Relaxed structures: amorphous SiO2/HfO2 with an oxide layer of 75% Be and 25% Ba

Each slab has the added oxide between SiO2 below and HfO2 above. Learned potentials melted, quenched and relaxed it. DFT then relaxed only its middle, for up to 12 steps.

A slab (Ba2Be6Hf24O104Si24), relaxed in r2SCAN:
160
Lattice="10.5 0 0 0 10.5 0 0 0 28" pbc="T T F"
O 8.038 7.598 5.217
O 9.515 9.741 5.24
O 1.297 8.131 5.303
O 1.614 5.299 5.42
O 1.598 0.231 5.467
O 8.597 4.931 5.603
O 2.584 2.646 5.717
O 6.602 9.758 5.696
Si 8.099 9.102 5.847
Si 0.568 9.525 5.8
Si 1.216 6.733 6.144
O 4.185 0.449 6.178
O 0.085 3.268 6.215
Si 1.607 3.85 6.225
Si 8.619 6.443 6.181
Si 2.69 1.112 6.3
O 10.165 6.702 6.583
Si 9.147 3.828 6.679
O 7.977 2.748 6.845
Si 5.559 10.349 6.836
O 0.426 9.484 7.427
O 2.138 6.81 7.479
O 8.351 9.051 7.459
O 6.371 1.012 7.583
O 7.773 6.522 7.554
O 2.039 4.202 7.743
O 2.243 1.185 7.869
O 9.152 0.88 8.045
Si 7.746 1.691 8.04
O 5.19 9.317 8.068
O 9.245 4.48 8.187
Si 9.56 9.828 8.215
Si 2.451 5.575 8.491
Si 8.066 5.465 8.735
O 4.051 5.562 8.737
O 6.657 4.666 8.814
Si 2.282 0.95 9.471
O 7.503 2.088 9.623
Si 5.298 5.069 9.646
Si 4.728 9.767 9.578
O 3.168 10.111 9.605
O 9.57 9.297 9.723
O 1.578 5.549 9.768
O 5.347 0.683 10.066
O 2.652 2.392 10.131
O 8.604 5.951 10.19
O 1.049 0.51 10.43
O 4.678 3.871 10.552
Si 6.716 1.184 10.736
O 5.688 6.213 10.708
O 5.038 8.664 10.68
O 7.543 10.345 11.066
Si 3.277 3.394 11.204
Si 8.886 9.486 11.185
Si 1.836 6.061 11.264
O 0.419 6.824 11.351
O 3.189 6.925 11.4
Si 9.319 6.581 11.523
Si 4.794 7.307 11.515
O 8.596 8.017 11.761
O 2.309 4.564 11.887
Si 0.972 10.449 11.965
O 6.398 1.943 12.131
O 9.871 10.298 12.173
O 1.656 9.035 12.341
O 3.738 2.594 12.542
O 9.3 5.732 12.897
O 5.23 7.371 13.037
O 1.597 0.935 13.08
Si 5.281 2.329 13.278
Be 2.915 1.685 13.715
O 1.268 6.83 13.759
Si 1.79 8.369 13.845
O 5.668 3.722 13.914
Be 10.423 6.074 13.985
O 4.527 1.092 14.077
Be 4.787 8.39 14.115
Ba 8.336 3.679 14.267
O 3.289 8.391 14.361
Ba 3.582 5.216 14.491
O 9.445 1.353 14.872
O 2.179 2.337 14.916
O 0.856 9.267 14.917
O 5.757 9.239 14.972
Be 5.477 0.312 15.122
Hf 0.864 0.953 15.205
O 6.759 1.445 15.168
O 10.277 5.401 15.32
Be 8.137 0.737 15.422
O 2.563 4.353 16.639
O 2.456 10.49 16.636
O 4.844 6.976 16.685
O 7.892 10.292 16.654
O 5.169 0.313 16.799
O 5.026 3.799 16.789
O 7.39 7.108 16.843
O 7.575 3.792 16.857
O 1.853 7.151 16.889
Hf 6.112 8.829 16.945
Hf 0.826 5.207 16.978
Hf 6.135 2.133 17.095
Hf 1.1 9.036 17.069
O 0.111 0.497 17.176
O 0.085 3.303 17.267
Hf 6.092 5.445 17.323
Be 0.559 1.944 18.062
O 9.891 8.702 18.122
Hf 3.573 0.235 18.268
Hf 3.432 3.729 18.316
O 9.793 5.559 18.302
Hf 3.411 7.111 18.306
O 4.6 8.879 18.342
Hf 8.883 0.118 18.38
Hf 8.897 3.606 18.416
Hf 8.602 7.183 18.436
O 4.597 2.01 18.514
O 7.377 1.85 18.666
O 2.037 1.963 18.711
O 4.622 5.446 18.71
O 7.361 8.94 18.804
O 2.136 8.968 18.802
O 2.056 5.413 18.865
O 7.334 5.438 18.893
O 9.812 1.857 19.024
O 3.231 0.174 20.473
O 8.481 0.173 20.478
O 3.229 3.674 20.476
O 8.481 3.673 20.479
O 3.231 7.174 20.472
O 8.483 7.172 20.478
O 0.702 0.173 20.666
O 5.953 0.174 20.67
O 0.701 3.674 20.67
O 5.951 3.671 20.669
O 0.702 7.174 20.669
O 5.955 7.172 20.669
Hf 1.817 1.925 20.957
Hf 7.069 1.924 20.962
Hf 1.816 5.425 20.956
Hf 7.068 5.422 20.96
Hf 1.818 8.924 20.954
Hf 7.069 8.923 20.959
Hf 4.481 0.172 22.059
Hf 9.734 0.172 22.061
Hf 4.48 3.671 22.06
Hf 9.731 3.673 22.064
Hf 4.481 7.172 22.057
Hf 9.732 7.173 22.062
O 3.186 1.925 22.432
O 8.438 1.925 22.437
O 3.185 5.428 22.431
O 8.436 5.425 22.436
O 3.187 8.927 22.429
O 8.437 8.926 22.435
O 0.379 1.922 22.483
O 5.628 1.922 22.487
O 0.378 5.424 22.485
O 5.626 5.421 22.482
O 0.38 8.924 22.482
O 5.628 8.922 22.482

A slab (Ba2Be6Hf24O104Si24), relaxed in r2SCAN:
160
Lattice="10.5 0 0 0 10.5 0 0 0 28" pbc="T T F"
O 6.117 7.909 5.232
O 3.55 8.438 5.17
O 8.722 7.001 5.403
O 0.806 8.001 5.365
O 2.307 5.9 5.611
O 5.354 0.035 5.829
Si 2.321 7.546 5.792
O 6.654 5.325 5.872
Si 4.986 8.916 5.857
Si 7.18 6.887 5.962
O 6.625 2.439 6.234
Si 10.06 7.42 6.269
O 7.717 10.283 6.698
Si 6.469 0.862 6.754
O 0.992 3.598 6.805
Si 6.401 3.985 6.815
Si 1.484 5.181 6.86
O 0.138 6.085 7.029
O 9.618 8.591 7.32
O 4.889 4.062 7.385
O 7.299 7.582 7.448
O 2.421 7.739 7.407
O 4.834 8.659 7.463
Si 8.091 9.01 7.685
O 7.447 4.266 8.014
Si 1.266 2.675 8.14
O 2.571 5.163 8.086
O 2.777 10.134 8.25
O 0.709 1.144 8.253
O 2.889 2.609 8.331
Si 3.432 8.661 8.257
O 6.251 1.048 8.379
Si 3.678 4.028 8.451
Si 1.565 0.169 9.209
O 7.716 9.493 9.171
O 0.612 3.393 9.421
Si 7.753 4.538 9.571
Si 6.835 0.239 9.734
O 3.687 7.917 9.656
O 0.749 9.418 9.816
O 8.268 2.976 9.854
O 4.315 4.107 9.913
O 9.289 5.099 9.932
Si 9.758 3.559 10.243
O 1.938 1.06 10.506
O 5.473 10.289 10.527
O 6.737 5.245 10.563
O 7.808 0.816 10.908
Si 3.299 7.432 11.132
Si 0.612 8.659 11.242
O 1.716 7.491 11.337
Si 3.894 4.319 11.448
O 9.661 8.043 11.357
O 3.682 5.935 11.574
O 9.881 2.74 11.656
O 2.605 3.343 11.71
Si 2.42 1.744 11.882
Si 8.569 1.72 12.033
Be 7.102 5.753 11.957
Si 4.748 10.155 11.958
O 4.09 8.576 12.057
O 3.763 0.899 12.222
O 7.293 8.098 12.369
O 8.561 5.882 12.511
O 0.968 9.614 12.507
O 4.948 3.795 12.557
Si 8.761 7.487 12.582
O 9.382 0.635 13.022
O 7.64 2.517 13.024
O 1.415 1.552 13.158
O 6.061 5.982 13.167
O 5.639 10.046 13.284
Si 0.41 0.308 13.44
Hf 5.747 8.014 13.675
Si 5.301 4.699 13.874
O 9.514 7.851 13.995
Ba 9.301 4.186 14.283
O 3.982 5.244 14.569
Ba 6.82 1.098 14.995
O 6.278 4.01 14.968
O 0.446 10.404 15.034
O 4.205 7.851 15.106
O 6.896 8.213 15.153
O 0.897 5.168 15.438
O 1.668 7.892 15.418
Be 1.792 6.368 15.618
Be 3.017 8.667 15.619
Be 4.193 6.318 15.656
Hf 10.246 8.528 15.66
O 8.255 3.077 16.547
O 0.36 2.524 16.636
O 8.62 9.289 16.643
O 3.075 9.903 16.594
O 2.881 5.994 16.706
O 5.431 6.167 16.71
O 2.878 2.531 16.845
O 7.944 6.065 16.823
Hf 1.555 4.139 17.015
Hf 6.616 4.3 16.991
Hf 1.49 0.84 17.116
Hf 6.699 7.937 17.073
O 5.851 2.288 17.23
O 5.983 9.923 17.276
O 0.063 7.147 17.449
O 0.615 9.448 17.559
Be 1.243 8.061 17.932
Be 6.307 0.875 18.033
Hf 9.289 2.741 18.182
O 10.436 4.456 18.268
Hf 4.17 2.586 18.419
Hf 4.019 6.119 18.373
Hf 9.15 6.06 18.37
Hf 4.171 9.693 18.364
Hf 9.216 9.875 18.433
O 10.378 1.028 18.502
O 5.152 4.402 18.477
O 5.109 7.87 18.511
O 7.826 0.907 18.678
O 2.603 0.83 18.8
O 7.882 4.34 18.813
O 2.635 4.394 18.808
O 2.505 7.87 18.779
O 8.045 7.928 18.794
O 5.109 0.865 19.052
O 3.763 2.642 20.48
O 9.012 2.64 20.478
O 3.764 6.131 20.478
O 9.012 6.136 20.478
O 3.766 9.632 20.474
O 9.018 9.634 20.478
O 1.233 2.635 20.669
O 6.483 2.636 20.672
O 1.234 6.134 20.669
O 6.484 6.134 20.674
O 1.238 9.635 20.676
O 6.489 9.633 20.666
Hf 2.35 0.886 20.959
Hf 7.601 0.886 20.954
Hf 2.353 4.386 20.961
Hf 7.602 4.386 20.96
Hf 2.353 7.883 20.956
Hf 7.604 7.884 20.96
Hf 5.015 2.635 22.065
Hf 10.264 2.635 22.063
Hf 5.015 6.133 22.066
Hf 10.266 6.134 22.064
Hf 5.018 9.632 22.058
Hf 10.265 9.634 22.065
O 3.718 0.887 22.43
O 8.966 0.888 22.431
O 3.719 4.392 22.439
O 8.97 4.392 22.436
O 3.722 7.885 22.428
O 8.972 7.887 22.435
O 0.909 0.886 22.488
O 6.16 0.882 22.479
O 0.913 4.382 22.486
O 6.163 4.381 22.49
O 0.915 7.882 22.486
O 6.165 7.886 22.487

A slab (Ba2Be6Hf24O104Si24), relaxed in r2SCAN:
160
Lattice="10.5 0 0 0 10.5 0 0 0 28" pbc="T T F"
O 10.174 3.996 5.137
O 0.719 6.55 5.205
O 10.313 9.225 5.298
O 7.575 3.194 5.439
O 9.475 1.37 5.528
O 2.319 4.42 5.515
O 6.128 1.006 5.615
Si 9.132 2.937 5.845
O 4.923 3.544 5.79
Si 0.816 5 5.769
Si 0.765 8.012 5.908
O 2.261 8.677 5.969
Si 6.217 2.586 6.116
O 4.152 6.164 6.058
Si 10.264 0.127 6.182
O 5.412 8.695 6.192
Si 3.755 4.588 6.288
O 3.888 0.28 6.368
O 1.303 0.606 6.398
Si 5.433 10.312 6.509
Si 2.505 10.096 6.771
Si 4.936 7.294 6.934
O 9.269 3.171 7.449
O 0.504 5.069 7.367
O 6.242 6.45 7.381
O 0.287 7.834 7.453
O 9.679 10.195 7.645
O 6.409 2.52 7.741
O 8.171 8.088 7.802
O 3.454 4.271 7.852
O 6.099 10.469 7.992
Si 9.75 4.507 8.235
O 4.032 7.667 8.238
Si 9.619 8.668 8.203
O 8.523 5.543 8.361
Si 7.463 6.754 8.374
O 2.544 9.824 8.363
Si 6.594 1.3 8.802
Si 3.524 8.866 9.244
Si 3.635 4.828 9.326
O 8.029 1.047 9.504
O 10.378 4.237 9.687
O 9.785 8.136 9.696
O 6.801 6.912 9.835
O 4.991 4.319 9.946
O 5.6 1.769 10.029
O 4.787 9.643 9.961
O 2.63 5.698 10.062
O 2.963 8.453 10.762
Si 8.791 0.984 10.954
Si 5.262 3.038 10.991
O 9.859 2.161 11.08
O 9.753 10.188 11.076
Si 10.358 3.674 11.216
Si 9.428 8.623 11.177
Si 6.754 7.29 11.402
Si 4.366 9.161 11.479
O 7.859 8.455 11.608
O 6.645 3.502 11.713
O 3.914 2.935 11.845
O 5.31 7.87 11.863
O 1.284 3.765 11.967
O 9.181 4.519 11.975
O 10.364 7.805 12.147
O 7.796 0.895 12.193
O 7.078 6.014 12.31
Ba 2.134 6.434 12.431
Si 7.642 4.496 12.519
Be 2.55 2.979 12.602
O 4.128 10.164 12.668
Be 10.455 8.62 13.469
Hf 7.639 10.443 13.925
Be 4.789 0.248 13.989
O 5.824 1.499 14.083
O 2.442 2.579 14.108
O 7.686 4.154 14.07
O 1.239 8.235 14.144
O 9.177 9.219 14.063
O 5.918 9.493 14.532
O 8.354 1.304 15.147
O 3.61 0.374 15.214
Hf 6.695 2.75 15.234
Si 2.453 1.597 15.342
O 3.923 7.979 15.276
O 6.402 7.023 15.431
O 1.062 0.745 15.593
Ba 9.102 6.933 15.634
Si 5.463 8.309 15.586
Hf 2.26 9.092 15.559
O 5.285 4.242 15.693
Be 6.148 5.614 16.109
Hf 9.665 0.614 16.817
O 7.483 5.106 16.82
O 0.768 8.579 16.8
O 5.997 1.757 16.914
O 2.941 2.181 16.858
O 2.411 5.349 17.041
O 8.487 9.513 16.982
O 5.698 9.091 17.076
O 8.858 2.382 17.421
Hf 4.098 4.374 17.389
O 3.081 9.437 17.389
Hf 4.489 0.348 17.567
O 5.201 6.001 17.665
O 9.899 5.527 17.824
Be 9.505 3.878 18.157
O 0.601 0.519 18.295
Hf 7.254 9.311 18.55
Be 9.504 6.761 18.64
Hf 1.784 2.11 18.739
Hf 7.121 2.122 18.655
O 0.461 3.574 18.687
O 5.716 3.674 18.713
Hf 6.826 5.382 18.655
Hf 1.388 5.569 18.697
Hf 1.592 8.857 18.673
O 5.892 0.312 18.962
O 8.043 7.301 18.956
O 8.368 0.403 19.138
O 2.992 3.885 19.139
O 0.252 7.401 19.148
O 3.227 0.656 19.174
O 8.268 3.905 19.214
O 2.78 7.305 19.169
O 1.828 2.14 20.806
O 7.079 2.142 20.811
O 1.819 5.626 20.809
O 7.069 5.626 20.811
O 1.826 9.13 20.808
O 7.078 9.13 20.809
O 4.353 2.135 21.003
O 9.602 2.132 21.001
O 4.345 5.634 21.01
O 9.596 5.628 21.005
O 4.348 9.131 21.005
O 9.602 9.127 20.997
Hf 3.238 0.385 21.292
Hf 8.489 0.379 21.291
Hf 3.232 3.883 21.296
Hf 8.479 3.879 21.297
Hf 3.232 7.382 21.296
Hf 8.484 7.378 21.293
Hf 0.57 2.131 22.389
Hf 5.821 2.135 22.393
Hf 0.565 5.627 22.393
Hf 5.816 5.632 22.396
Hf 0.568 9.127 22.389
Hf 5.819 9.132 22.391
O 1.86 0.383 22.757
O 4.672 0.383 22.819
O 7.112 0.384 22.758
O 9.921 0.377 22.816
O 1.856 3.88 22.767
O 4.665 3.883 22.825
O 7.106 3.883 22.772
O 9.914 3.878 22.823
O 1.857 7.379 22.764
O 4.667 7.386 22.826
O 7.108 7.38 22.762
O 9.917 7.38 22.821

A slab (Ba2Be6Hf24O104Si24), relaxed in r2SCAN:
160
Lattice="10.5 0 0 0 10.5 0 0 0 28" pbc="T T F"
O 3.506 0.895 5.084
O 6.03 0.002 5.211
O 0.724 1.404 5.235
O 8.492 1.073 5.312
O 3.828 8.836 5.523
Si 4.524 10.298 5.747
Si 2.151 1.126 5.967
Si 9.848 1.529 6.092
O 7.426 4.479 6.141
O 1.508 7.546 6.085
Si 7.138 0.727 6.157
O 4.62 3.964 6.197
O 1.972 4.996 6.293
O 9.909 5.659 6.375
O 9.697 3.078 6.498
Si 2.565 8.672 6.567
O 6.497 2.115 6.728
O 1.912 10.171 6.689
Si 6.124 3.7 6.799
Si 8.919 4.444 6.846
Si 0.924 6.165 6.759
O 2.488 2.455 6.863
Si 3.104 3.962 6.864
O 7.571 10.186 7.341
O 4.598 0.019 7.385
O 9.974 0.565 7.405
O 3.237 8.404 8.042
Si 8.942 10.105 8.223
O 6.092 4.233 8.343
O 3.309 4.565 8.329
O 0.801 6.593 8.328
O 8.658 4.427 8.465
O 9.435 8.549 8.457
Si 4.135 9.627 8.67
Si 10.477 7.605 9.286
Si 7.307 4.505 9.38
O 3.142 0.119 9.471
O 8.872 0.325 9.61
O 5.374 9.298 9.659
O 2.372 2.65 9.928
Si 2.708 4.257 9.859
O 7.097 5.911 10.113
O 0.952 8.657 10.061
O 1.329 4.964 10.389
O 9.839 6.65 10.435
Si 2.665 1.194 10.554
O 7.447 3.394 10.567
O 3.802 4.799 10.887
Si 6.107 9.447 11.113
Si 8.71 0.325 11.182
O 7.104 0.232 11.35
O 1.388 0.482 11.31
Si 0.125 5.524 11.327
O 7.093 8.207 11.284
Si 0.797 9.464 11.449
O 9.259 1.772 11.634
Si 6.882 6.62 11.562
O 3.777 1.419 11.683
O 9.687 4.275 11.728
Si 8.49 3.216 11.791
O 9.723 9.738 11.851
O 5.354 6.479 12.04
O 5.021 9.664 12.287
Si 4.168 5.419 12.358
O 1.496 8.66 12.648
O 7.819 6.106 12.726
O 0.563 6.208 12.735
Si 4.446 0.58 12.885
O 3.081 6.48 12.99
O 7.792 2.953 13.225
O 4.502 4.247 13.336
Si 1.695 7.197 13.392
Be 7.097 1.487 13.481
O 5.562 1.591 13.474
O 3.397 0.114 14.01
O 7.936 0.381 14.06
Ba 10.452 1.308 14.097
Be 5.104 3.165 14.249
Be 8.086 6.055 14.185
Be 7.783 3.541 14.81
O 8.75 4.813 14.908
O 1.626 7.493 14.973
O 6.261 3.628 15.222
O 4.158 2.618 15.432
O 8.189 7.13 15.383
Be 7.883 0.618 15.551
Ba 5.185 8.083 15.666
O 8.399 2.161 15.777
Be 9.25 5.969 15.764
Hf 3.488 0.828 15.872
O 1.585 1.777 15.912
O 7.709 9.993 16.644
O 5.171 0.008 16.683
O 10.198 6.529 16.813
O 2.588 9.729 16.94
Hf 5.144 3.463 17.007
Hf 1.535 7.93 16.987
O 3.156 4.348 17.188
Hf 8.528 8.112 17.238
O 10.327 9.193 17.21
O 6.93 4.618 17.313
O 10.259 3.808 17.407
O 3.418 7.13 17.357
Hf 1.666 2.909 17.54
Hf 8.326 3.023 17.625
O 6.558 7.532 17.734
O 3.553 1.851 17.868
O 6.362 2.115 17.942
Hf 6.618 0.13 18.312
O 8.74 1.365 18.548
O 1.202 1.366 18.713
Hf 10.27 5.478 18.699
Hf 3.115 5.669 18.693
O 1.333 6.773 18.701
Hf 3.079 0.087 18.785
Hf 6.872 5.867 18.82
O 8.712 6.803 18.828
Hf 10.194 10.498 18.799
O 4.99 4.788 19.057
O 8.356 9.433 19.134
O 1.535 4.29 19.242
O 4.931 9.813 19.233
O 8.472 4.33 19.283
O 1.48 9.415 19.305
O 3.204 0.259 20.889
O 6.708 0.26 20.891
O 10.209 0.261 20.885
O 3.195 5.511 20.881
O 6.7 5.51 20.877
O 10.21 5.51 20.881
O 3.207 2.983 21.082
O 6.711 2.985 21.079
O 10.21 2.984 21.084
O 3.203 8.235 21.082
O 6.704 8.234 21.073
O 10.203 8.235 21.076
Hf 1.458 4.101 21.369
Hf 4.957 4.1 21.363
Hf 8.461 4.099 21.366
Hf 1.453 9.352 21.37
Hf 4.955 9.352 21.373
Hf 8.455 9.352 21.369
Hf 3.208 1.514 22.473
Hf 6.71 1.517 22.473
Hf 10.209 1.513 22.473
Hf 3.201 6.762 22.467
Hf 6.702 6.764 22.462
Hf 10.203 6.766 22.466
O 1.456 0.221 22.844
O 4.957 0.222 22.846
O 8.462 0.221 22.843
O 1.454 5.472 22.843
O 4.95 5.471 22.832
O 8.454 5.473 22.833
O 1.46 2.663 22.9
O 4.961 2.664 22.892
O 8.459 2.664 22.899
O 1.45 7.914 22.896
O 4.955 7.911 22.895
O 8.451 7.914 22.893

A slab (Ba2Be6Hf24O104Si24), relaxed in r2SCAN:
160
Lattice="10.5 0 0 0 10.5 0 0 0 28" pbc="T T F"
O 4.682 3.587 5.294
O 3.889 1.062 5.378
O 7.399 4.626 5.406
O 5.248 6.187 5.372
O 4.439 8.883 5.468
O 2.062 2.992 5.731
O 0.279 1.008 5.811
Si 5.783 4.693 5.789
Si 3.622 2.554 6.017
O 9.86 3.636 5.982
O 9.553 6.292 6.14
O 8.658 9.953 6.067
Si 5.192 7.603 6.166
Si 4.602 10.347 6.175
O 6.201 0.14 6.343
Si 0.587 2.57 6.303
Si 8.778 4.847 6.306
O 6.732 8.081 6.443
O 0.325 8.695 6.578
Si 10.162 10.208 6.608
Si 7.301 9.563 6.846
Si 10.303 7.266 7.231
O 5.727 4.439 7.382
O 4.367 7.405 7.536
O 3.867 2.398 7.637
O 4.069 10.345 7.721
O 1.017 6.368 7.847
O 0.714 2.523 7.918
O 8.222 4.952 7.853
O 10.142 0.188 8.162
O 7.586 9.566 8.448
Si 6.739 4.906 8.539
O 9.318 7.638 8.476
Si 4.22 1.172 8.663
Si 10.347 1.604 8.929
Si 4.479 6.776 9.01
O 8.91 2.291 9.174
O 5.953 6.118 9.199
O 3.164 5.926 9.305
Si 1.617 6.437 9.354
Si 8.53 8.666 9.448
O 5.566 1.389 9.491
O 1.495 8.018 9.719
O 3.082 0.992 9.804
O 6.97 3.91 9.807
O 4.68 8.024 10.045
O 0.585 1.548 10.341
Si 8.09 2.901 10.416
O 9.693 9.245 10.432
O 0.875 5.598 10.52
O 7.428 8.019 10.454
Si 0.669 8.723 10.936
Si 1.952 0.945 10.959
Si 5.922 8.388 11.027
Si 5.852 1.058 11.065
O 7.343 1.654 11.216
O 5.797 9.985 11.295
O 1.59 9.94 11.423
O 8.796 3.476 11.72
Si 1.018 6.043 12.132
O 0.514 7.614 12.098
O 5.021 1.89 12.203
O 2.4 1.743 12.265
O 2.619 5.921 12.445
O 5.83 7.556 12.383
Ba 8.01 5.829 12.743
Be 8.096 2.36 12.778
O 4.907 4.579 12.816
Be 5.617 3.248 12.932
Be 3.696 1.627 13.066
O 0.082 5.228 13.098
O 8.953 1.191 13.239
Si 3.766 5.469 13.51
O 6.973 3.128 13.648
Be 5.088 8.003 13.635
Ba 0.883 2.973 14.075
O 5.274 9.418 14.146
O 9.354 9.031 14.207
O 4.279 6.868 14.321
Si 9.116 0.111 14.409
O 3.691 1.672 14.564
O 3.167 4.759 14.822
Be 6.843 3.829 15.094
O 7.226 5.346 15.115
O 7.525 0.147 15.164
O 10.398 0.712 15.218
Be 10.056 8.151 15.242
Si 6.182 9.697 15.401
O 0.877 7.416 15.512
Hf 3.688 6.238 16.277
O 6.357 8.326 16.283
Hf 3.518 1.313 16.442
O 6.325 3.019 16.363
O 5.45 0.13 16.604
O 1.816 2.491 16.6
O 9.079 7.691 16.564
O 9.08 2.414 16.8
O 2.097 10.421 16.818
O 9.186 5.154 16.871
Hf 7.426 6.334 16.867
O 2.044 5.326 16.999
O 5.406 5.607 16.977
Hf 0.284 6.361 17.077
Hf 0.267 1.108 17.198
Hf 7.392 1.351 17.186
O 9.009 10.448 17.255
O 3.65 7.9 17.499
O 3.996 2.596 17.93
Hf 2.114 3.757 18.322
Hf 5.586 3.913 18.256
Hf 5.621 9.035 18.279
Hf 2.177 9.104 18.338
Hf 9.119 3.74 18.365
O 0.452 7.847 18.401
Hf 9.061 8.858 18.364
O 7.297 7.789 18.536
O 0.348 2.571 18.646
O 7.353 5.113 18.646
O 7.287 2.587 18.714
O 7.062 10.373 18.733
O 0.341 5.057 18.828
O 3.898 10.149 18.832
O 0.444 10.305 18.82
O 3.818 4.925 18.87
O 5.583 3.881 20.449
O 2.093 9.131 20.446
O 9.089 9.133 20.447
O 2.084 3.881 20.45
O 9.078 3.882 20.452
O 5.595 9.13 20.451
O 2.086 1.16 20.64
O 5.587 1.159 20.647
O 9.086 1.163 20.644
O 2.087 6.41 20.644
O 5.59 6.41 20.646
O 9.088 6.41 20.645
Hf 0.336 0.048 20.926
Hf 3.837 0.046 20.93
Hf 7.337 0.046 20.933
Hf 0.336 5.297 20.933
Hf 3.837 5.297 20.931
Hf 7.337 5.295 20.934
Hf 2.084 2.632 22.033
Hf 5.583 2.634 22.035
Hf 9.084 2.633 22.037
Hf 2.09 7.884 22.032
Hf 5.592 7.883 22.037
Hf 9.09 7.883 22.034
O 0.329 3.928 22.407
O 3.832 3.931 22.407
O 7.327 3.928 22.41
O 0.339 9.179 22.399
O 3.841 9.182 22.407
O 7.343 9.18 22.409
O 0.336 1.485 22.457
O 3.831 1.488 22.456
O 7.335 1.486 22.461
O 0.341 6.737 22.46
O 3.839 6.74 22.456
O 7.341 6.736 22.461

A slab (Ba2Be6Hf24O104Si24), relaxed in r2SCAN:
160
Lattice="10.5 0 0 0 10.5 0 0 0 28" pbc="T T F"
O 6.951 3.549 5.138
O 6.337 0.711 5.208
O 4.456 2.57 5.508
O 8.089 6.135 5.463
O 9.718 8.455 5.52
Si 6.037 2.273 5.649
O 7.079 8.586 5.69
O 1.895 8.942 5.672
O 0.237 0.528 5.815
O 2.039 2.406 6.145
Si 7.242 4.876 6.11
Si 8.378 7.651 6.056
Si 0.393 9.435 6.114
Si 6.135 9.835 6.129
O 3.613 6.975 6.199
O 4.548 9.423 6.179
O 5.799 5.492 6.504
Si 3.227 8.515 6.527
O 9.952 2.892 6.636
Si 0.662 1.818 6.721
Si 3.451 2.865 6.764
O 3.433 4.455 7.046
Si 4.321 5.8 7.07
O 6.229 2.314 7.247
O 8.01 4.345 7.455
O 8.595 7.397 7.643
O 6.647 10.227 7.626
O 0.296 9.447 7.727
Si 8.977 3.139 7.918
O 2.76 8.645 8.101
Si 6.831 1.205 8.247
O 3.767 2.085 8.181
O 0.946 1.65 8.332
O 8.358 1.677 8.35
O 4.397 6.359 8.566
Si 1.286 8.733 8.788
O 0.512 7.299 8.965
Si 9.329 7.322 9.117
O 9.887 3.581 9.224
Si 0.743 2.725 9.523
Si 3.355 2.396 9.71
O 2.132 3.512 9.689
O 6.371 1.181 9.765
O 8.584 6.062 9.899
Si 4.557 6.834 10.116
O 8.986 8.59 10.121
O 1.386 9.601 10.109
O 4.627 3.071 10.418
O 6.192 7.046 10.433
O 2.853 1.077 10.483
O 3.827 8.136 10.549
O 0.476 1.841 10.848
Si 7.357 6.071 10.993
Si 1.276 0.372 11.125
O 4.154 5.585 11.102
Ba 5.206 10.018 11.082
O 6.601 4.576 11.239
Si 4.972 4.26 11.418
Ba 8.666 2.661 11.725
Si 9.536 8.858 11.655
O 10.267 10.276 11.761
O 10.279 7.488 12.127
O 9.815 4.698 12.442
O 7.922 6.469 12.456
O 1.949 0.284 12.611
O 8.289 9.144 12.693
O 4.496 3.726 12.886
Si 9.534 6.193 12.9
O 4.227 1.102 13.574
O 3.417 8.957 13.739
O 6.004 8.988 13.715
Si 2.967 0.036 13.77
Si 4.605 2.621 14.041
Be 4.792 8.227 13.966
Si 7.513 9.283 14.08
O 6.183 2.705 14.488
O 9.785 6.511 14.466
Be 2.909 7.632 14.511
O 7.674 0.366 14.569
O 4.311 6.944 14.631
Be 7.345 1.829 14.932
O 2.359 0.286 15.21
O 3.972 3.081 15.497
Be 0.209 7.084 15.477
O 1.776 7.397 15.477
O 8.051 8.651 15.502
O 8.51 2.274 15.81
Be 4.88 6.409 15.938
Be 5.543 3.236 16.032
Hf 8.682 0.095 16.492
O 6.139 4.543 16.712
O 3.842 5.558 16.821
O 5.791 7.425 16.812
O 0.025 10.001 16.789
O 6.152 2.038 16.934
O 1.096 2.017 16.989
O 10.222 7.338 16.972
Hf 2.064 0.08 17.088
O 1.307 5.106 17.238
O 8.552 5.333 17.204
Hf 2.537 3.442 17.321
Hf 7.893 7.257 17.253
Hf 7.845 3.371 17.407
Hf 2.402 6.877 17.402
O 3.22 8.905 17.541
O 3.419 1.36 17.788
O 8.322 9.172 17.969
O 8.669 1.293 18.115
Hf 5.218 5.248 18.502
Hf 10.195 5.465 18.536
Hf 5.167 1.766 18.625
O 4.035 3.627 18.639
Hf 5.05 8.461 18.563
Hf 10.215 8.669 18.609
Hf 10.498 1.91 18.687
O 9.383 3.609 18.747
O 3.893 6.836 18.929
O 5.794 10.356 18.894
O 6.519 6.956 19.041
O 1.011 10.455 19.043
O 1.421 3.372 19.12
O 6.547 3.48 19.093
O 9.055 7.042 19.093
O 1.187 7.098 19.052
O 0.051 1.719 20.726
O 5.299 1.719 20.733
O 0.051 5.22 20.727
O 5.3 5.219 20.733
O 0.051 8.718 20.728
O 5.301 8.718 20.732
O 2.578 1.714 20.928
O 7.826 1.714 20.928
O 2.578 5.214 20.926
O 7.827 5.215 20.927
O 2.579 8.714 20.924
O 7.829 8.713 20.928
Hf 1.466 3.464 21.211
Hf 6.714 3.464 21.216
Hf 1.465 6.964 21.21
Hf 6.715 6.964 21.216
Hf 1.466 10.464 21.211
Hf 6.715 10.463 21.217
Hf 4.051 1.713 22.317
Hf 9.303 1.714 22.312
Hf 4.05 5.213 22.316
Hf 9.302 5.214 22.313
Hf 4.05 8.712 22.315
Hf 9.303 8.712 22.314
O 0.098 3.465 22.683
O 2.905 3.465 22.739
O 5.347 3.466 22.691
O 8.158 3.464 22.739
O 0.099 6.967 22.685
O 2.905 6.964 22.738
O 5.346 6.967 22.69
O 8.157 6.963 22.741
O 0.098 10.468 22.684
O 2.906 10.464 22.739
O 5.346 10.466 22.689
O 8.158 10.463 22.74
